Relaxed structures from a DFT study of Mg in place of Ti paired with a vacancy of O at the 180° domain wall on (100) in tetragonal PbTiO3

They can include metastable forms and reference structures, such as a clean host or a free molecule. Learned potentials proposed many of the starting structures, and made any amorphous part.

The defect with the wall at one place (MgO107Pb36Ti35), relaxed in r2SCAN+rVV10:
179
Lattice="8.2658 0 0 0 7.8106 0 0.0004 0.0001 35.1343" pbc="T T T"
Pb 4.101 0.194 0.01
Pb 8.236 0.193 0.007
O 2.037 1.87 0.008
O 6.168 1.869 0.007
Pb 4.099 4.102 0.008
Pb 8.238 4.1 0.006
O 2.039 5.773 0.008
O 6.165 5.775 0.006
O 0.074 1.922 1.926
O 4.207 1.922 1.926
Ti 6.019 2.008 1.949
O 0.074 5.828 1.924
O 4.207 5.827 1.928
Ti 1.886 5.913 1.949
Ti 6.019 5.913 1.949
Ti 1.885 2.008 1.95
O 2.145 3.881 1.97
O 6.279 3.881 1.969
O 2.146 7.787 1.968
O 6.278 7.787 1.969
Pb 3.767 0.032 3.906
Pb 7.9 0.032 3.906
O 2.186 1.926 3.908
O 6.319 1.927 3.908
Pb 3.767 3.939 3.906
Pb 7.9 3.938 3.906
O 2.185 5.832 3.908
O 6.32 5.832 3.908
O 0.092 1.936 5.856
O 4.225 1.935 5.856
Ti 1.864 1.958 5.855
Ti 5.997 1.958 5.856
O 2.187 3.892 5.856
O 6.32 3.892 5.856
O 0.092 5.841 5.858
O 4.225 5.841 5.854
Ti 1.864 5.864 5.857
Ti 5.997 5.864 5.856
O 2.187 7.798 5.856
O 6.32 7.797 5.856
Pb 3.768 0.031 7.805
Pb 7.899 0.031 7.806
O 2.186 1.927 7.804
O 6.319 1.927 7.805
Pb 3.767 3.939 7.805
Pb 7.899 3.939 7.806
O 2.189 5.832 7.803
O 6.316 5.832 7.805
O 2.148 3.881 9.742
O 6.278 3.881 9.744
O 2.146 7.787 9.743
O 6.279 7.787 9.744
O 0.073 1.923 9.786
O 4.208 1.922 9.787
Ti 1.883 2.007 9.759
Ti 6.02 2.009 9.763
O 0.072 5.827 9.78
O 4.209 5.828 9.793
Ti 1.883 5.913 9.765
Ti 6.022 5.913 9.766
Pb 4.095 0.193 11.698
Pb 8.238 0.195 11.709
O 2.038 1.87 11.7
O 6.169 1.869 11.707
Pb 4.085 4.098 11.694
Pb 8.241 4.103 11.711
O 2.029 5.771 11.702
O 6.179 5.776 11.708
O 3.999 1.921 13.619
O 8.128 1.924 13.619
Ti 2.19 2.007 13.643
Ti 6.318 2.008 13.642
O 4.005 5.829 13.615
O 8.125 5.826 13.643
Ti 6.309 5.912 13.649
O 1.931 3.881 13.657
O 6.056 3.881 13.679
Ti 2.192 5.913 13.66
O 1.927 7.787 13.655
O 6.056 7.788 13.676
Pb 0.311 -0.001 15.598
Pb 4.439 0.01 15.599
O 1.903 1.925 15.6
O 6.014 1.927 15.615
Pb 0.306 3.964 15.598
Pb 4.433 3.954 15.598
O 1.905 5.833 15.596
O 5.984 5.837 15.611
O 8.123 1.939 17.545
Ti 2.192 1.951 17.525
Ti 6.355 1.95 17.531
O 1.885 3.884 17.548
O 8.108 5.844 17.467
O 1.885 7.806 17.549
O 3.976 1.939 17.594
O 6.007 3.89 17.562
O 3.979 5.842 17.629
Ti 2.194 5.856 17.617
Ti 6.349 5.855 17.581
O 6.006 7.803 17.566
Pb 0.339 0.025 19.518
Pb 4.422 0.07 19.453
O 1.874 1.94 19.492
O 6.003 1.942 19.51
Pb 4.425 3.829 19.451
Pb 0.339 3.866 19.516
O 1.782 5.845 19.469
O 6.16 5.843 19.534
O 1.779 0.035 21.472
Ti 2.18 1.942 21.473
O 3.976 1.941 21.473
Ti 6.35 1.944 21.473
O 8.104 1.941 21.473
O 1.779 3.848 21.473
O 6.127 3.911 21.474
Mg 2.231 5.847 21.472
O 4.157 5.846 21.471
Ti 5.9 5.849 21.472
O 6.125 7.783 21.471
Pb 0.339 0.021 23.428
O 6.003 1.941 23.436
Pb 0.339 3.864 23.429
O 6.16 5.847 23.411
Pb 4.421 0.064 23.494
O 1.874 1.941 23.453
Pb 4.423 3.824 23.494
O 1.785 5.847 23.476
O 3.975 1.941 25.347
Ti 2.194 5.849 25.328
O 3.979 5.846 25.314
Ti 2.192 1.943 25.419
Ti 6.355 1.943 25.413
O 8.122 1.942 25.395
O 1.886 3.886 25.397
O 6.007 3.891 25.382
Ti 6.35 5.849 25.362
O 1.887 7.808 25.398
O 6.006 7.803 25.383
O 8.108 5.847 25.473
O 1.902 1.94 27.347
O 6.012 1.94 27.334
Pb 0.31 3.93 27.348
Pb 4.435 3.92 27.346
O 5.984 5.845 27.337
Pb 0.31 7.776 27.348
Pb 4.435 7.786 27.346
O 1.901 5.845 27.351
O 3.98 1.938 29.304
O 8.109 1.939 29.3
Ti 2.211 1.951 29.3
Ti 6.341 1.951 29.297
O 1.888 3.893 29.3
O 6.013 3.893 29.283
O 3.986 5.843 29.304
O 8.107 5.844 29.278
Ti 2.212 5.856 29.284
Ti 6.332 5.856 29.291
O 1.888 7.799 29.299
O 6.013 7.799 29.283
Pb 0.306 0.027 31.242
Pb 4.436 0.031 31.245
O 1.884 1.927 31.245
O 6.021 1.928 31.239
Pb 0.306 3.935 31.243
Pb 4.436 3.935 31.245
O 1.878 5.834 31.244
O 6.026 5.833 31.237
O 3.998 1.922 33.221
O 8.131 1.923 33.225
Ti 2.186 2.008 33.202
Ti 6.32 2.008 33.202
O 1.926 3.881 33.181
O 6.06 3.881 33.178
O 3.998 5.827 33.217
O 8.131 5.828 33.229
Ti 2.186 5.914 33.195
Ti 6.319 5.913 33.2
O 1.926 7.787 33.182
O 6.06 7.787 33.178

The defect with the wall at one place (MgO107Pb36Ti35), relaxed in r2SCAN+rVV10:
179
Lattice="8.2658 0 0 0 7.8106 0 0.0004 0.0001 35.1343" pbc="T T T"
Pb 4.095 0.192 0.001
Pb 4.09 4.096 0.001
O 6.184 5.777 -0.003
O 0.076 1.921 1.916
O 4.211 1.923 1.897
Ti 1.887 2.007 1.934
Ti 6.02 2.008 1.929
O 2.15 3.881 1.944
O 0.074 5.825 1.935
O 4.212 5.83 1.893
Ti 1.89 5.913 1.948
Ti 6.024 5.912 1.929
O 2.149 7.788 1.942
O 6.279 3.881 1.963
O 6.282 7.785 1.964
Pb 3.765 0.006 3.896
Pb 7.904 0.017 3.883
O 2.189 1.926 3.881
O 6.308 1.926 3.906
Pb 3.77 3.953 3.895
Pb 7.908 3.953 3.884
O 2.219 5.835 3.872
O 6.303 5.832 3.91
O 0.091 1.938 5.847
Ti 1.87 1.95 5.816
O 4.221 1.938 5.848
Ti 5.988 1.95 5.824
O 2.182 3.886 5.81
O 0.075 5.841 5.799
O 2.183 7.805 5.812
O 6.338 3.888 5.877
O 4.255 5.843 5.861
Ti 1.852 5.855 5.881
Ti 6.018 5.855 5.861
O 6.339 7.802 5.875
Pb 7.911 0.045 7.749
Pb 7.91 3.847 7.747
O 2.128 5.843 7.738
Pb 3.696 0.021 7.814
O 2.169 1.94 7.776
O 6.366 1.939 7.801
Pb 3.695 3.87 7.814
O 6.415 5.846 7.854
O 2.18 0.051 9.761
O 0.05 1.94 9.762
Ti 1.823 1.942 9.763
O 4.298 1.941 9.761
Ti 6.06 1.942 9.762
O 2.18 3.831 9.761
O 6.402 3.934 9.761
Mg 2.19 5.847 9.762
O 4.203 5.846 9.761
Ti 5.937 5.847 9.762
O 6.401 7.758 9.762
Pb 3.696 0.017 11.712
O 2.168 1.941 11.746
O 6.364 1.941 11.722
Pb 3.696 3.867 11.713
O 6.413 5.845 11.669
Pb 7.911 0.04 11.779
Pb 7.911 3.843 11.779
O 2.127 5.845 11.785
O 6.338 3.889 13.649
Ti 1.851 5.847 13.642
O 6.338 7.803 13.648
O 0.092 1.94 13.671
Ti 1.87 1.942 13.708
O 4.221 1.94 13.67
Ti 5.987 1.942 13.698
O 2.181 3.886 13.713
O 0.075 5.845 13.719
O 4.256 5.845 13.658
Ti 6.017 5.847 13.662
O 2.181 7.806 13.712
O 2.19 1.938 15.644
O 6.31 1.938 15.62
Pb 3.766 3.92 15.633
Pb 7.908 3.914 15.641
O 6.305 5.845 15.616
Pb 3.765 7.782 15.633
Pb 7.908 7.79 15.641
O 2.219 5.845 15.653
O 0.094 1.937 17.584
Ti 1.866 1.95 17.589
O 4.229 1.938 17.599
Ti 5.996 1.95 17.588
O 2.188 3.891 17.589
O 6.323 3.893 17.574
O 0.091 5.843 17.565
O 4.231 5.843 17.602
Ti 1.868 5.855 17.575
Ti 6 5.855 17.587
O 2.188 7.798 17.59
O 6.323 7.797 17.574
Pb 3.768 0.026 19.534
Pb 7.904 0.03 19.535
O 2.184 1.927 19.536
O 6.323 1.928 19.528
Pb 3.768 3.935 19.534
Pb 7.903 3.932 19.535
O 2.183 5.832 19.535
O 6.326 5.833 19.527
O 0.074 1.921 21.512
O 4.209 1.923 21.515
Ti 1.885 2.006 21.491
Ti 6.021 2.007 21.494
O 2.146 3.881 21.475
O 6.281 3.881 21.465
O 0.073 5.827 21.514
O 4.21 5.827 21.512
Ti 1.885 5.912 21.486
Ti 6.022 5.912 21.493
O 2.146 7.786 21.474
O 6.281 7.786 21.465
Pb 4.098 0.194 23.43
Pb 8.238 0.194 23.436
O 2.037 1.868 23.433
O 6.172 1.868 23.43
Pb 4.096 4.101 23.428
Pb 8.24 4.1 23.436
O 2.039 5.773 23.433
O 6.17 5.774 23.43
O 8.132 1.921 25.35
O 8.132 5.827 25.348
O 4 1.921 25.35
Ti 2.188 2.009 25.375
Ti 6.319 2.01 25.374
O 1.927 3.881 25.393
O 6.062 3.88 25.392
O 4 5.827 25.351
Ti 2.188 5.914 25.374
Ti 6.319 5.914 25.373
O 1.928 7.786 25.392
O 6.061 7.785 25.392
Pb 0.305 0.034 27.331
Pb 4.438 0.035 27.33
O 1.887 1.925 27.331
O 6.02 1.925 27.331
Pb 0.305 3.941 27.331
Pb 4.438 3.94 27.33
O 1.886 5.83 27.331
O 6.021 5.83 27.331
O 3.982 1.934 29.278
O 8.114 1.934 29.278
Ti 2.21 1.959 29.279
Ti 6.342 1.96 29.28
O 1.887 3.891 29.278
O 6.019 3.891 29.279
O 3.982 5.84 29.277
O 8.114 5.84 29.28
Ti 2.21 5.865 29.28
Ti 6.341 5.865 29.28
O 1.886 7.797 29.278
O 6.019 7.797 29.279
Pb 0.306 0.033 31.229
Pb 4.441 0.034 31.231
O 1.889 1.925 31.225
O 6.021 1.926 31.227
Pb 0.306 3.941 31.228
Pb 4.44 3.939 31.231
O 1.889 5.831 31.226
O 6.019 5.83 31.227
O 4.002 1.922 33.207
O 8.133 1.921 33.208
Ti 2.19 2.007 33.182
Ti 6.32 2.01 33.187
O 1.928 3.881 33.163
O 6.063 3.88 33.166
O 4.002 5.828 33.212
O 8.133 5.825 33.203
Ti 2.19 5.914 33.187
Ti 6.32 5.914 33.187
O 1.928 7.787 33.164
O 6.064 7.785 33.164
Pb 8.244 0.197 35.121
O 2.035 1.871 35.122
O 6.177 1.867 35.13
Pb 8.254 4.103 35.119
O 2.028 5.771 35.122

The defect with the wall at one place (MgO107Pb36Ti35), relaxed in r2SCAN+rVV10:
179
Lattice="8.2658 0 0 0 7.8106 0 0.0004 0.0001 35.1343" pbc="T T T"
Pb 4.105 0.195 0
Pb 8.24 0.195 -0.002
O 2.032 1.869 0.003
O 6.165 1.869 0.003
Pb 4.104 4.101 0
Pb 8.24 4.101 -0.002
O 2.03 5.775 0.003
O 6.166 5.774 0.003
O 0.073 1.922 1.923
O 4.206 1.923 1.922
Ti 1.885 2.009 1.943
Ti 6.018 2.009 1.943
O 0.072 5.827 1.925
O 4.206 5.827 1.921
Ti 1.885 5.914 1.945
Ti 6.018 5.914 1.944
O 2.144 3.881 1.965
O 6.277 3.881 1.966
O 2.144 7.787 1.966
O 6.276 7.786 1.966
Pb 3.767 0.032 3.897
Pb 7.901 0.034 3.897
O 2.186 1.927 3.903
O 6.318 1.926 3.904
Pb 3.768 3.941 3.898
Pb 7.901 3.94 3.897
O 2.189 5.83 3.903
O 6.317 5.831 3.905
Ti 1.865 1.96 5.847
Ti 5.998 1.959 5.849
O 0.091 5.841 5.847
O 2.189 7.797 5.848
O 0.093 1.935 5.851
O 4.227 1.935 5.851
O 2.188 3.892 5.853
O 6.323 3.891 5.856
O 4.229 5.84 5.858
Ti 1.863 5.865 5.854
Ti 6.002 5.864 5.853
O 6.322 7.798 5.854
Pb 3.769 0.026 7.79
Pb 7.899 0.03 7.797
O 2.188 1.922 7.797
O 6.323 1.926 7.802
Pb 3.77 3.947 7.795
Pb 7.9 3.938 7.799
O 2.181 5.836 7.798
O 6.331 5.833 7.802
Ti 1.888 2.009 9.743
O 2.148 3.882 9.729
O 6.285 3.882 9.739
O 2.163 7.789 9.748
O 6.29 7.786 9.746
O 0.082 1.917 9.78
O 4.213 1.916 9.779
Ti 6.018 2.009 9.756
O 0.078 5.838 9.817
O 4.207 5.831 9.762
Ti 1.896 5.908 9.775
Ti 6.021 5.909 9.769
Pb 4.049 0.165 11.662
Pb 8.213 0.157 11.673
O 2.067 1.875 11.693
O 6.182 1.867 11.704
Pb 4.074 4.133 11.706
Pb 8.237 4.107 11.703
O 2.097 5.773 11.69
O 6.128 5.779 11.705
O 8.134 5.843 13.53
O 8.146 1.918 13.617
Ti 2.172 1.999 13.614
Ti 6.338 1.997 13.614
O 3.997 1.925 13.669
O 1.919 3.873 13.652
O 6.062 3.875 13.668
O 3.999 5.806 13.706
Ti 2.171 5.912 13.715
Ti 6.333 5.912 13.669
O 1.945 7.795 13.653
O 6.05 7.788 13.68
Pb 4.412 0.117 15.537
Pb 4.439 3.869 15.531
Pb 0.333 0.054 15.618
O 1.88 1.929 15.59
O 6.007 1.933 15.609
Pb 0.342 3.882 15.609
O 1.777 5.837 15.565
O 6.175 5.818 15.63
O 1.776 0.035 17.57
Ti 2.183 1.946 17.566
O 3.98 1.932 17.565
O 8.106 1.94 17.562
Ti 6.351 1.957 17.563
O 1.782 3.849 17.566
O 6.131 3.909 17.577
O 4.159 5.842 17.552
Mg 2.233 5.851 17.567
Ti 5.902 5.863 17.559
O 6.132 7.779 17.567
Pb 0.339 0.025 19.52
O 1.875 1.942 19.548
O 6.004 1.937 19.532
Pb 0.341 3.866 19.524
O 6.154 5.843 19.507
Pb 4.423 0.071 19.587
Pb 4.433 3.834 19.583
O 1.788 5.846 19.57
O 3.976 1.94 21.444
Ti 2.196 5.849 21.422
O 3.98 5.845 21.412
Ti 2.194 1.944 21.512
Ti 6.356 1.944 21.506
O 8.122 1.942 21.491
O 1.886 3.886 21.494
O 6.008 3.89 21.478
Ti 6.35 5.85 21.454
O 1.887 7.808 21.492
O 6.007 7.803 21.479
O 8.108 5.847 21.565
O 1.902 1.941 23.442
O 6.013 1.94 23.429
Pb 0.309 3.926 23.441
Pb 4.434 3.917 23.438
O 1.901 5.847 23.447
O 5.986 5.846 23.433
Pb 0.309 7.774 23.44
Pb 4.434 7.783 23.44
Ti 2.211 1.944 25.391
O 3.979 1.941 25.395
Ti 6.341 1.944 25.389
O 8.108 1.941 25.391
O 1.888 3.894 25.397
O 6.013 3.893 25.38
Ti 2.212 5.849 25.376
O 3.985 5.846 25.395
Ti 6.332 5.849 25.382
O 8.106 5.847 25.37
O 1.888 7.8 25.397
O 6.013 7.8 25.38
O 1.882 1.94 27.342
O 6.019 1.94 27.336
Pb 0.305 3.903 27.335
Pb 4.435 3.901 27.337
O 1.876 5.845 27.341
O 6.022 5.845 27.335
Pb 0.305 7.804 27.335
Pb 4.435 7.806 27.337
O 3.978 1.939 29.292
O 8.111 1.939 29.296
Ti 2.206 1.952 29.29
Ti 6.34 1.952 29.29
O 1.884 3.893 29.289
O 6.016 3.893 29.287
O 3.978 5.844 29.288
O 8.11 5.844 29.298
Ti 2.206 5.857 29.285
Ti 6.34 5.857 29.288
O 1.884 7.799 29.29
O 6.016 7.799 29.287
Pb 0.303 0.028 31.235
Pb 4.436 0.029 31.235
O 1.885 1.928 31.238
O 6.017 1.928 31.237
Pb 0.303 3.937 31.235
Pb 4.435 3.935 31.235
O 1.886 5.833 31.238
O 6.015 5.834 31.236
O 3.996 1.923 33.219
O 8.129 1.924 33.22
Ti 2.185 2.009 33.194
Ti 6.317 2.009 33.195
O 1.925 3.882 33.178
O 6.056 3.882 33.175
O 3.997 5.829 33.221
O 8.128 5.828 33.218
Ti 2.185 5.914 33.194
Ti 6.317 5.914 33.195
O 1.923 7.787 33.177
O 6.057 7.787 33.176

The defect with the wall at one place (MgO107Pb36Ti35), relaxed in r2SCAN+rVV10:
179
Lattice="8.2658 0 0 0 7.8106 0 0.0004 0.0001 35.1343" pbc="T T T"
O 2.026 1.875 0.004
O 6.16 1.874 0.004
Pb 4.102 4.105 -0.003
O 2.025 5.78 0.004
O 6.161 5.781 0.004
O 0.069 1.927 1.925
O 4.203 1.927 1.923
Ti 1.882 2.013 1.942
Ti 6.015 2.013 1.941
O 0.069 5.832 1.927
O 4.203 5.833 1.923
Ti 1.881 5.918 1.943
Ti 6.015 5.918 1.94
O 2.14 3.886 1.967
O 6.273 3.886 1.969
O 2.14 7.792 1.967
O 6.273 7.791 1.969
Pb 3.767 0.034 3.894
Pb 7.901 0.035 3.893
O 2.185 1.932 3.903
O 6.317 1.933 3.906
Pb 3.767 3.941 3.894
Pb 7.901 3.94 3.893
O 2.187 5.838 3.904
O 6.316 5.837 3.906
O 0.094 1.943 5.849
O 4.228 1.943 5.848
Ti 1.866 1.957 5.845
Ti 5.999 1.957 5.846
O 0.093 5.848 5.846
Ti 1.864 5.862 5.849
Ti 6.002 5.862 5.845
O 2.188 3.898 5.852
O 6.323 3.898 5.859
O 4.23 5.849 5.852
O 2.188 7.803 5.852
O 6.323 7.803 5.859
Pb 7.908 0.003 7.793
O 2.19 1.944 7.798
O 6.329 1.944 7.805
Pb 3.772 3.909 7.792
Pb 7.908 3.904 7.793
O 2.188 5.85 7.8
O 6.334 5.85 7.807
Pb 3.772 7.809 7.792
Ti 1.872 1.949 9.745
O 4.234 1.946 9.745
O 2.197 3.898 9.748
O 4.24 5.851 9.736
Ti 6.008 5.854 9.747
O 2.197 7.805 9.748
O 0.1 1.946 9.756
Ti 6.002 1.949 9.751
O 6.328 3.9 9.76
O 0.099 5.851 9.778
Ti 1.873 5.854 9.759
O 6.328 7.804 9.761
O 2.199 1.946 11.69
O 6.319 1.947 11.713
Pb 3.777 3.918 11.682
Pb 7.906 3.904 11.688
O 2.242 5.852 11.684
O 6.308 5.851 11.722
Pb 3.777 7.79 11.682
Pb 7.906 7.805 11.688
O 2.194 -0.001 13.619
Ti 1.88 1.947 13.631
O 2.194 3.895 13.619
O 0.079 5.852 13.615
O 0.094 1.947 13.675
O 4.221 1.947 13.68
Ti 5.998 1.947 13.661
O 6.34 3.896 13.683
Ti 1.856 5.853 13.683
O 4.285 5.852 13.739
Ti 6.061 5.853 13.678
O 6.34 7.809 13.682
O 2.132 5.852 15.536
Pb 7.988 0.054 15.575
O 2.144 1.947 15.572
O 6.305 1.947 15.608
Pb 7.987 3.842 15.573
Pb 3.751 3.904 15.559
Pb 3.751 7.804 15.56
O 6.483 5.853 15.67
O 4.174 5.854 17.487
Ti 5.92 5.853 17.547
O 1.877 0.046 17.566
Ti 2.188 1.948 17.572
O 4.022 1.945 17.611
Ti 6.336 1.948 17.587
O 8.128 1.948 17.61
O 1.879 3.849 17.568
O 6.244 3.935 17.573
Mg 2.213 5.853 17.592
O 6.245 7.772 17.574
Pb 0.353 0.041 19.496
O 6.012 1.948 19.541
Pb 0.354 3.856 19.497
O 6.125 5.852 19.504
Pb 4.416 0.072 19.586
O 1.881 1.947 19.564
Pb 4.417 3.83 19.589
O 1.803 5.854 19.575
O 3.981 1.948 21.436
Ti 2.194 5.854 21.425
O 3.98 5.852 21.424
Ti 6.351 5.855 21.444
O 1.893 0.003 21.502
O 6.01 0 21.481
Ti 2.195 1.949 21.516
Ti 6.36 1.949 21.51
O 8.128 1.948 21.487
O 1.893 3.893 21.502
O 6.01 3.896 21.482
O 8.109 5.853 21.555
O 1.901 1.948 23.447
O 6.016 1.948 23.432
Pb 0.309 3.933 23.436
Pb 4.437 3.927 23.436
O 5.99 5.853 23.433
Pb 0.309 7.777 23.436
Pb 4.437 7.784 23.436
O 1.895 5.853 23.451
O 3.979 1.948 25.399
O 8.107 1.948 25.396
Ti 2.21 1.95 25.391
Ti 6.341 1.95 25.389
O 1.887 3.901 25.401
O 6.013 3.9 25.384
Ti 2.21 5.856 25.377
O 3.983 5.853 25.394
Ti 6.333 5.856 25.38
O 8.105 5.853 25.375
O 1.887 7.806 25.401
O 6.013 7.806 25.384
Pb 0.303 0.001 27.332
Pb 4.433 0.003 27.333
O 1.88 1.946 27.345
O 6.017 1.946 27.339
Pb 0.303 3.908 27.333
Pb 4.433 3.907 27.333
O 1.876 5.852 27.344
O 6.02 5.852 27.337
O 3.976 1.945 29.294
O 8.108 1.945 29.299
Ti 2.204 1.958 29.29
Ti 6.338 1.958 29.29
O 1.881 3.9 29.293
O 6.014 3.9 29.29
Ti 2.204 5.863 29.285
O 3.976 5.85 29.292
Ti 6.337 5.863 29.287
O 8.108 5.851 29.3
O 1.881 7.805 29.293
O 6.014 7.805 29.29
Pb 0.299 0.035 31.231
Pb 4.432 0.036 31.232
O 1.882 1.934 31.24
O 6.013 1.935 31.239
Pb 0.299 3.943 31.232
Pb 4.432 3.943 31.232
O 1.882 5.84 31.24
O 6.012 5.84 31.238
O 3.993 1.93 33.222
O 8.125 1.93 33.222
Ti 2.181 2.015 33.193
Ti 6.313 2.015 33.194
O 1.92 3.888 33.18
O 6.053 3.888 33.179
O 3.993 5.835 33.222
O 8.125 5.835 33.221
Ti 2.181 5.921 33.192
Ti 6.313 5.921 33.193
O 1.92 7.794 33.181
O 6.053 7.793 33.178
Pb 4.105 0.2 35.13
Pb 8.24 0.2 35.127
Pb 8.241 4.106 35.126

The defect with the wall at one place (MgO107Pb36Ti35), relaxed in r2SCAN+rVV10:
179
Lattice="8.2658 0 0 0 7.8106 0 0.0004 0.0001 35.1343" pbc="T T T"
Pb 4.098 0.199 0.017
Pb 8.231 0.2 0.014
O 2.055 1.877 -0.002
O 6.189 1.876 -0.001
Pb 4.094 4.104 0.017
Pb 8.235 4.106 0.014
O 2.054 5.781 -0.002
O 6.19 5.782 -0.002
O 0.087 1.931 1.914
O 4.22 1.932 1.912
Ti 1.898 2.015 1.946
Ti 6.031 2.016 1.946
O 0.087 5.837 1.916
O 4.22 5.837 1.912
Ti 1.898 5.921 1.948
Ti 6.031 5.92 1.945
O 2.161 3.889 1.954
O 6.293 3.89 1.956
O 2.161 7.795 1.954
O 6.294 7.795 1.956
Pb 3.777 0.035 3.912
Pb 7.91 0.037 3.911
O 2.196 1.936 3.896
O 6.328 1.936 3.898
Pb 3.777 3.943 3.912
Pb 7.911 3.943 3.912
O 2.198 5.841 3.896
O 6.327 5.841 3.899
O 0.099 1.946 5.84
O 4.234 1.946 5.84
O 2.193 3.901 5.841
O 6.328 3.901 5.847
O 0.098 5.851 5.839
O 4.235 5.851 5.843
O 2.193 7.806 5.841
O 6.328 7.806 5.847
Ti 1.87 1.959 5.85
Ti 6.004 1.959 5.852
Ti 1.87 5.864 5.856
Ti 6.006 5.864 5.853
Pb 3.771 0 7.81
Pb 7.907 0.004 7.812
O 2.189 1.947 7.792
O 6.328 1.947 7.798
Pb 3.771 3.91 7.811
Pb 7.907 3.906 7.812
O 2.188 5.853 7.793
O 6.331 5.853 7.8
O 0.095 1.948 9.748
O 4.228 1.948 9.734
Ti 1.866 1.95 9.748
O 2.188 3.9 9.738
O 6.322 3.902 9.75
O 4.231 5.854 9.733
O 2.188 7.807 9.738
O 6.322 7.806 9.749
Ti 5.995 1.95 9.755
O 0.092 5.853 9.769
Ti 1.868 5.855 9.766
Ti 6 5.856 9.755
O 2.188 1.948 11.687
O 6.303 1.948 11.707
Pb 3.765 3.926 11.712
Pb 7.902 3.918 11.708
O 2.219 5.853 11.68
O 6.3 5.854 11.712
Pb 3.764 7.783 11.712
Pb 7.902 7.791 11.709
O 2.176 0.002 13.619
Ti 1.864 1.948 13.622
Ti 5.976 1.948 13.643
O 2.176 3.894 13.621
O 0.071 5.853 13.611
O 6.325 -0.001 13.671
O 0.086 1.948 13.656
O 4.209 1.948 13.67
O 6.325 3.897 13.671
Ti 1.848 5.854 13.704
O 4.248 5.853 13.685
Ti 6.012 5.853 13.684
Pb 3.679 0.02 15.646
Pb 7.905 0.047 15.573
O 2.153 1.946 15.582
O 6.348 1.948 15.596
Pb 7.906 3.849 15.571
Pb 3.677 3.876 15.643
O 2.123 5.853 15.555
O 6.414 5.853 15.651
Ti 1.818 1.948 17.548
O 4.264 1.946 17.548
O 2.035 0.047 17.576
O 0.004 1.946 17.556
Ti 6.075 1.948 17.565
O 2.035 3.847 17.575
O 6.325 3.938 17.557
Mg 2.218 5.853 17.617
O 4.188 5.853 17.568
Ti 5.931 5.852 17.569
O 6.324 7.767 17.555
O 6.069 1.947 19.542
O 6.168 5.854 19.503
Pb 0.276 0.023 19.555
Pb 4.332 0.074 19.606
O 1.893 1.948 19.562
Pb 4.329 3.818 19.609
Pb 0.275 3.872 19.556
O 1.731 5.852 19.576
O 3.972 1.947 21.411
Ti 2.168 5.852 21.433
O 3.959 5.852 21.36
Ti 6.33 5.851 21.448
O 1.879 0 21.488
Ti 2.173 1.946 21.504
Ti 6.346 1.946 21.494
O 8.125 1.947 21.477
O 1.88 3.894 21.488
O 5.998 3.896 21.475
O 5.999 7.809 21.476
O 8.094 5.851 21.556
O 1.896 1.947 23.438
O 6.002 1.948 23.427
O 1.895 5.852 23.438
O 5.964 5.852 23.426
Pb 0.3 3.925 23.464
Pb 4.435 3.912 23.454
Pb 0.3 7.779 23.464
Pb 4.435 7.792 23.453
Ti 2.207 1.947 25.393
O 3.976 1.946 25.39
Ti 6.336 1.947 25.391
O 8.105 1.946 25.381
O 1.882 3.9 25.388
O 6.009 3.899 25.371
Ti 2.209 5.853 25.382
O 3.98 5.852 25.393
Ti 6.325 5.853 25.384
O 8.099 5.851 25.355
O 1.881 7.804 25.388
O 6.009 7.805 25.37
O 1.879 1.945 27.336
O 6.019 1.944 27.331
Pb 0.304 3.906 27.349
O 1.874 5.85 27.334
O 6.024 5.85 27.328
Pb 0.304 7.809 27.349
Pb 4.435 0.001 27.351
Pb 4.435 3.904 27.351
O 3.982 1.943 29.283
O 8.115 1.943 29.289
Ti 2.21 1.956 29.294
Ti 6.345 1.957 29.294
O 1.888 3.898 29.279
O 6.021 3.898 29.278
O 3.982 5.849 29.28
O 8.115 5.849 29.291
Ti 2.21 5.862 29.289
Ti 6.344 5.862 29.292
O 1.888 7.803 29.279
O 6.021 7.803 29.278
Pb 0.311 0.034 31.249
Pb 4.444 0.035 31.249
O 1.895 1.932 31.232
O 6.026 1.933 31.231
Pb 0.311 3.942 31.249
Pb 4.443 3.941 31.249
O 1.896 5.838 31.231
O 6.024 5.838 31.23
O 4.01 1.927 33.211
O 8.142 1.927 33.211
Ti 2.198 2.012 33.197
Ti 6.33 2.013 33.198
O 1.941 3.886 33.168
O 6.073 3.887 33.166
O 4.011 5.833 33.211
O 8.142 5.832 33.209
Ti 2.198 5.918 33.197
Ti 6.329 5.918 33.198
O 1.941 7.792 33.167
O 6.074 7.792 33.166
